Relaxed surfaces of ThRu3 (R-3m)

Miller indices refer to the conventional cell with roughly a = 5.4 Å, c = 26.2 Å. A slab's termination, or an adsorbate's site, needn't be the most stable one. Unless it was free, the lattice is the bulk crystal's, which may come from another functional.

A (0001) slab (36 Ru and 12 Th atoms), relaxed in r2SCAN with the first 30 atoms held:
48
Lattice="5.2234 0 0 0 9.0471 0 0 0 33.7323" pbc="T T F"
Ru 0 0 12.266
Th 2.612 1.508 12.338
Ru 2.612 4.524 12.266
Th 0 6.031 12.338
Ru 0 3.016 12.41
Ru 2.612 7.539 12.41
Ru 0 1.493 14.521
Ru 1.319 3.777 14.521
Ru 3.905 3.777 14.521
Ru 2.612 6.017 14.521
Ru 1.293 8.301 14.521
Ru 3.93 8.301 14.521
Th 2.612 1.508 16.096
Th 0 6.031 16.096
Ru 0 3.016 16.866
Ru 2.612 7.539 16.866
Th 0 0 17.636
Th 2.612 4.524 17.636
Ru 2.612 0.015 19.211
Ru 1.319 2.254 19.211
Ru 3.905 2.254 19.211
Ru 0 4.538 19.211
Ru 1.293 6.778 19.211
Ru 3.93 6.778 19.211
Ru 0 3.016 21.323
Ru 2.612 7.539 21.323
Th 0 0 21.394
Th 2.612 4.524 21.394
Ru 2.612 1.508 21.466
Ru 0 6.031 21.466
Ru 0 8.561 8.072
Th 0 6.161 8.526
Th 2.612 1.629 8.63
Ru 0 1.496 10.101
Ru 1.256 3.806 10.136
Ru 3.968 3.806 10.136
Ru 2.612 6.01 10.169
Ru 1.412 8.337 10.169
Ru 3.811 8.337 10.169
Ru 2.612 0.012 23.631
Ru 1.199 2.218 23.564
Ru 4.024 2.218 23.564
Ru 0 4.545 23.563
Ru 1.356 6.749 23.596
Ru 3.867 6.749 23.596
Th 0 8.926 25.103
Th 2.612 4.394 25.207
Ru 2.612 1.994 25.661

A (01-18) slab (36 Ru and 12 Th atoms), relaxed in r2SCAN with the first 20 atoms held:
48
Lattice="5.2234 0 0 0 15.084 0 0 0 25.6901" pbc="T T F"
Ru 1.319 8.341 11.104
Ru 3.905 8.341 11.104
Th 0 5.593 11.198
Ru 2.612 3.924 11.487
Th 2.612 11.466 11.487
Th 0 2.256 11.777
Ru 1.319 14.592 11.871
Ru 3.905 14.592 11.871
Ru 0 10.218 12.335
Ru 2.612 6.55 12.448
Ru 0 12.765 13.242
Ru 2.612 9.098 13.355
Ru 1.293 4.724 13.82
Ru 3.93 4.724 13.82
Th 2.612 1.975 13.914
Ru 0 0.307 14.203
Th 0 7.849 14.203
Th 2.612 13.723 14.492
Ru 1.293 10.974 14.586
Ru 3.93 10.974 14.586
Ru 2.612 1.24 8.163
Ru 0 5.392 8.304
Th 2.612 9.412 8.346
Ru 1.291 12.018 8.528
Ru 3.933 12.018 8.528
Th 0 15.012 8.85
Th 2.612 5.658 8.86
Ru 0 7.758 8.902
Ru 1.233 3.083 9.15
Ru 3.99 3.083 9.15
Ru 2.612 14.062 9.407
Ru 0 10.18 9.688
Ru 2.612 1.36 10.62
Ru 0 12.701 10.708
Ru 2.612 6.614 14.982
Ru 0 2.872 15.071
Ru 2.612 9.135 16.002
Ru 0 5.253 16.284
Ru 1.379 1.148 16.54
Ru 3.845 1.148 16.54
Th 2.612 4.303 16.84
Ru 2.612 11.557 16.789
Th 0 13.658 16.83
Ru 1.321 7.297 17.162
Ru 3.902 7.297 17.162
Th 0 9.904 17.344
Ru 2.612 13.924 17.386
Ru 0 2.991 17.527

A (0001) slab (18 Ru and 6 Th atoms), relaxed in r2SCAN with the first 12 atoms held:
24
Lattice="5.2234 0 0 -2.6117 4.5236 0 0 0 32.9622" pbc="T T F"
Ru 0 0 12.266
Th 2.612 1.508 12.338
Ru 0 3.016 12.41
Ru 0 1.493 14.521
Ru -1.319 3.777 14.521
Ru 1.319 3.777 14.521
Th 2.612 1.508 16.096
Ru 0 3.016 16.866
Th 0 0 17.636
Ru 2.612 0.015 19.211
Ru 1.319 2.254 19.211
Ru 3.905 2.254 19.211
Ru 0 0 8.162
Th 2.612 1.508 8.464
Ru 0 1.572 10.136
Ru -1.25 3.737 10.136
Ru 1.25 3.737 10.136
Th 0 0 21.386
Ru 2.612 1.508 21.433
Ru 0 3.016 21.354
Ru -1.297 2.267 23.581
Ru 1.297 2.267 23.581
Ru 0 4.514 23.581
Th 0 0 25.035

A (11-29) slab (54 Ru and 18 Th atoms), relaxed in r2SCAN with the first 27 atoms held:
72
Lattice="9.0471 0 0 -1.5079 11.9751 0 0 0 27.0298" pbc="T T F"
Th 3.016 6.273 11.256
Ru 6.046 10.338 11.319
Ru 0 6.856 11.76
Ru 3.001 3.373 12.201
Th 6.031 7.438 12.264
Ru -0.761 9.492 12.297
Ru 3.762 9.475 12.317
Th 3.016 0.014 12.748
Ru 4.524 11.934 12.701
Ru 0 0.068 12.795
Ru 0.761 2.527 13.179
Ru 5.285 2.511 13.198
Th 7.539 4.564 13.231
Ru 1.523 8.629 13.295
Ru 4.524 5.147 13.735
Ru 7.525 1.665 14.176
Th 1.508 5.729 14.239
Ru -0.761 7.766 14.292
Ru 3.762 7.783 14.272
Ru 0 10.226 14.676
Th 6.031 10.28 14.723
Ru 3.016 10.334 14.77
Ru 0.761 0.802 15.173
Ru 5.285 0.818 15.154
Th 3.016 2.856 15.206
Ru 6.046 6.92 15.27
Ru 0 3.438 15.71
Ru -0.929 10.043 8.107
Th 5.62 10.77 8.381
Ru 0.701 0.921 8.454
Ru 3.146 6.87 8.522
Ru 5.307 1.339 8.631
Th 3.039 3.482 8.835
Ru 6.37 3.481 8.764
Ru -0.008 3.357 9.041
Th 7.505 7.804 8.982
Ru 3.007 0.26 9.137
Ru 5.154 5.715 9.177
Ru 1.008 5.965 9.367
Ru 4.544 8.539 9.808
Ru 7.553 5.344 10.134
Th 1.499 9.324 10.061
Ru 3.689 11.186 10.305
Ru -0.877 11.334 10.37
Ru 1.607 1.742 10.703
Th 7.482 1.731 10.786
Ru 4.292 1.671 10.924
Ru 5.302 4.09 11.133
Ru 0.672 4.205 11.268
Th 6.044 3.936 16.11
Ru 3.724 6.012 16.176
Ru 8.249 5.997 16.193
Ru 1.501 11.954 16.183
Ru 4.373 8.483 16.64
Ru 7.698 8.62 16.621
Th 1.52 8.541 16.81
Ru 3.934 11.091 17.073
Ru -0.637 11.085 17.166
Th 7.614 0.959 17.384
Ru 1.47 5.313 17.429
Ru 4.535 1.676 17.678
Ru 8.068 4.215 18.126
Ru 3.911 4.357 18.137
Ru 6.011 9.907 18.166
Th 1.555 2.889 18.395
Ru -0.424 6.894 18.49
Ru 3.321 6.945 18.529
Th 5.998 6.789 18.613
Ru 5.947 3.33 18.939
Ru -0.747 9.414 18.951
Ru 3.731 9.38 19.018
Th 1.951 11.552 19.032

A (1 0 -1 10) slab (45 Ru and 15 Th atoms), relaxed in r2SCAN with the first 26 atoms held:
60
Lattice="5.2234 0 0 0 17.5891 0 0 0 28.664" pbc="T T F"
Th 0 0 12.003
Ru 2.612 8.795 12.003
Ru 0 5.014 12.468
Ru 1.319 14.533 12.714
Ru 3.905 14.533 12.714
Ru 2.612 1.256 12.841
Th 2.612 11.776 12.895
Th 0 9.691 13.439
Ru 0 2.622 13.494
Ru 1.293 6.935 13.621
Ru 3.93 6.935 13.621
Ru 2.612 16.453 13.867
Th 2.612 3.878 14.332
Ru 0 12.672 14.332
Ru 2.612 8.892 14.797
Ru 1.293 0.821 15.043
Ru 3.93 0.821 15.043
Ru 0 5.134 15.17
Th 0 15.654 15.224
Ru 2.612 6.5 15.823
Th 2.612 13.569 15.769
Ru 1.319 10.812 15.95
Ru 3.905 10.812 15.95
Ru 0 2.741 16.196
Th 0 7.756 16.661
Ru 2.612 16.55 16.661
Ru 0 14.999 7.974
Th 0 1.798 8.938
Ru 0 12.637 9.09
Ru 1.395 16.624 9.073
Ru 3.829 16.624 9.073
Th 2.612 13.606 9.573
Ru 0 5.739 9.952
Ru 2.612 1.15 10.145
Th 0 8.187 10.256
Ru 1.38 10.624 10.431
Ru 3.844 10.624 10.431
Ru 0 14.814 10.478
Th 2.612 5.824 11.02
Ru 1.323 3.079 11.28
Ru 3.901 3.079 11.28
Ru 2.612 16.435 11.358
Ru 0 12.517 11.601
Ru 0 12.828 17.063
Ru 2.612 8.91 17.306
Ru 1.323 4.677 17.384
Ru 3.901 4.677 17.384
Th 2.612 1.932 17.644
Ru 0 10.531 18.186
Ru 1.38 14.721 18.233
Ru 3.844 14.721 18.233
Th 0 17.158 18.408
Ru 2.612 6.605 18.519
Ru 0 2.017 18.712
Th 2.612 11.739 19.091
Ru 1.395 8.721 19.591
Ru 3.829 8.721 19.591
Ru 0 12.708 19.574
Th 0 5.958 19.726
Ru 0 10.346 20.69

A (11-29) slab (54 Ru and 18 Th atoms), relaxed in r2SCAN with the first 25 atoms held:
72
Lattice="9.0471 0 0 -1.5079 11.9751 0 0 0 28.3521" pbc="T T F"
Ru 0 0.02 12.201
Ru 1.493 8.513 12.642
Th 6.031 0.603 12.705
Ru 8.286 2.657 12.738
Ru 3.762 2.64 12.757
Ru 4.524 5.099 13.142
Th 1.508 5.154 13.188
Ru 7.539 5.208 13.235
Ru -0.747 7.667 13.62
Ru 3.777 7.651 13.639
Ru 1.523 1.794 13.735
Th 6.031 9.704 13.672
Ru 3.016 10.287 14.176
Ru 6.017 6.804 14.617
Ru 3.762 0.948 14.713
Ru 8.286 0.931 14.732
Th 0 10.869 14.68
Ru 0 3.391 15.117
Th 6.031 3.445 15.164
Ru 3.016 3.499 15.21
Ru -0.747 5.942 15.614
Ru 3.777 5.958 15.595
Th 1.508 7.996 15.647
Ru 6.046 0.085 15.71
Ru 7.539 8.578 16.151
Ru 5.991 6.515 8.445
Th 5.846 3.935 8.879
Ru -0.702 6.084 8.916
Ru 3.618 6.141 8.852
Th 1.466 8.678 9.293
Ru 4.131 8.593 9.355
Ru 7.845 8.553 9.425
Th 7.618 0.522 9.493
Ru 1.505 5.449 9.74
Ru -0.71 11.308 9.753
Ru 3.628 11.266 9.871
Ru 4.762 1.772 10.221
Th 1.585 2.464 10.522
Ru 6.022 10.075 10.582
Ru 8.362 4.279 10.796
Ru 3.672 4.355 10.778
Th 5.996 6.861 11.217
Ru 3.123 7.005 11.222
Ru -0.166 6.806 11.273
Ru -0.696 9.468 11.721
Ru 3.785 9.457 11.743
Th 1.496 11.508 11.712
Ru 6.054 3.485 11.769
Ru 1.517 5.106 16.546
Th 4.534 9.163 16.642
Ru 2.194 11.141 16.616
Ru 6.851 11.167 16.602
Ru 4.427 1.621 17.112
Ru 7.703 1.784 17.13
Th 1.534 1.693 17.161
Ru 8.266 4.277 17.487
Ru 3.828 4.249 17.586
Th 5.91 6.153 17.872
Ru -0.003 10.291 17.864
Ru 2.79 6.968 18.035
Ru 2.422 9.369 18.549
Ru 6.539 9.399 18.481
Ru 6.047 3.156 18.738
Th -0.145 7.792 18.927
Ru 1.915 11.916 19.008
Ru 7.247 11.954 18.964
Th 6.111 0.098 19.105
Ru 3.772 2.496 19.434
Ru 8.434 2.679 19.423
Th 1.72 4.756 19.533
Ru 8.201 5.537 19.756
Ru 1.542 1.606 19.957
